Relaxed point defects in Pt13B2 (P-1)

Each is one defect in a periodic cell, named by the atoms that it adds and removes. Nearby atoms may have rearranged, and its site needn't be the most stable one. Unless it was free, the lattice is the bulk crystal's, which may come from another functional.

One interstitial Ni atom (B10NiPt65), relaxed in r2SCAN with the lattice free:
76
Lattice="-0.5781 7.6048 -6.4974 9.1855 5.3503 0.9522 -3.4046 -3.1419 -15.0173" pbc="T T T"
Pt 5.157 9.784 -20.493
Pt 0.081 5.029 -19.266
Pt 2.42 6.538 -18.872
Pt 2.055 4.041 -17.574
Pt 3.836 8.37 -17.255
Pt -1.038 6.031 -17.041
Pt 1.254 7.514 -16.74
Pt 5.959 9.925 -16.535
B -0.046 1.872 -16.278
Pt -1.237 3.602 -15.992
Pt 3.471 5.872 -15.944
Pt 3.91 3.116 -15.828
Pt 5.814 7.381 -15.576
Pt 0.872 5.17 -15.317
B 3.797 7.813 -15.197
Pt -1.407 1.003 -14.969
Pt 5.675 4.837 -14.669
Pt -1.309 -1.551 -14.329
Pt 0.733 2.625 -14.349
Pt -2.237 4.737 -13.766
Pt 2.415 7.01 -13.755
Pt 0.795 -0.035 -13.672
Pt 2.783 4.293 -13.572
Pt 4.705 8.522 -13.308
B -2.674 -2.417 -13.017
Pt -0.202 6.33 -12.991
Pt 2.554 1.685 -12.508
Pt 4.617 5.912 -12.467
B 1.601 3.504 -12.085
Pt -2.493 -0.46 -12.049
Pt -0.43 3.77 -12.017
Pt 6.737 7.47 -11.84
Pt 4.522 3.326 -11.684
Pt -0.338 1.081 -11.569
Pt 1.437 8.062 -11.555
B 5.642 9.271 -11.421
Pt 1.567 5.404 -11.108
Pt 3.619 9.595 -10.991
Pt 3.568 7.008 -10.315
Pt 1.398 2.804 -10.082
B -0.189 0.3 -9.65
Pt -1.449 4.783 -9.644
Pt 5.761 8.519 -9.489
Pt 3.499 4.38 -9.391
Pt -1.253 2.117 -9.185
Pt 5.699 5.937 -8.816
Pt 0.548 6.429 -8.757
Pt 3.279 1.948 -8.386
B 3.673 6.259 -8.387
Pt -1.529 -0.404 -8.187
Ni 0.966 0.831 -8.124
Pt 2.557 8.076 -7.99
Pt 5.489 3.455 -7.817
Pt 0.327 3.898 -7.77
B 7.7 12.039 -7.713
Pt 4.665 9.637 -7.361
Pt 2.352 5.459 -7.002
Pt 4.577 7.019 -6.516
Pt -0.243 1.658 -6.255
Pt 6.499 11.262 -6.239
Pt 2.265 2.988 -6.093
Pt 6.829 8.553 -6.093
Pt 4.38 4.473 -5.5
Pt 6.529 5.955 -4.94
Pt 1.348 6.604 -4.782
B 0.899 2.289 -4.639
B 5.506 7.741 -4.61
Pt 8.41 10.394 -4.486
Pt -0.73 -0.233 -4.174
Pt 6.376 3.538 -3.918
Pt 1.154 4.17 -3.745
Pt 3.338 5.628 -3.286
Pt 8.037 8.076 -3.031
Pt 1.019 1.512 -2.717
Pt 3.175 3.054 -2.233
Pt 5.347 4.618 -1.639
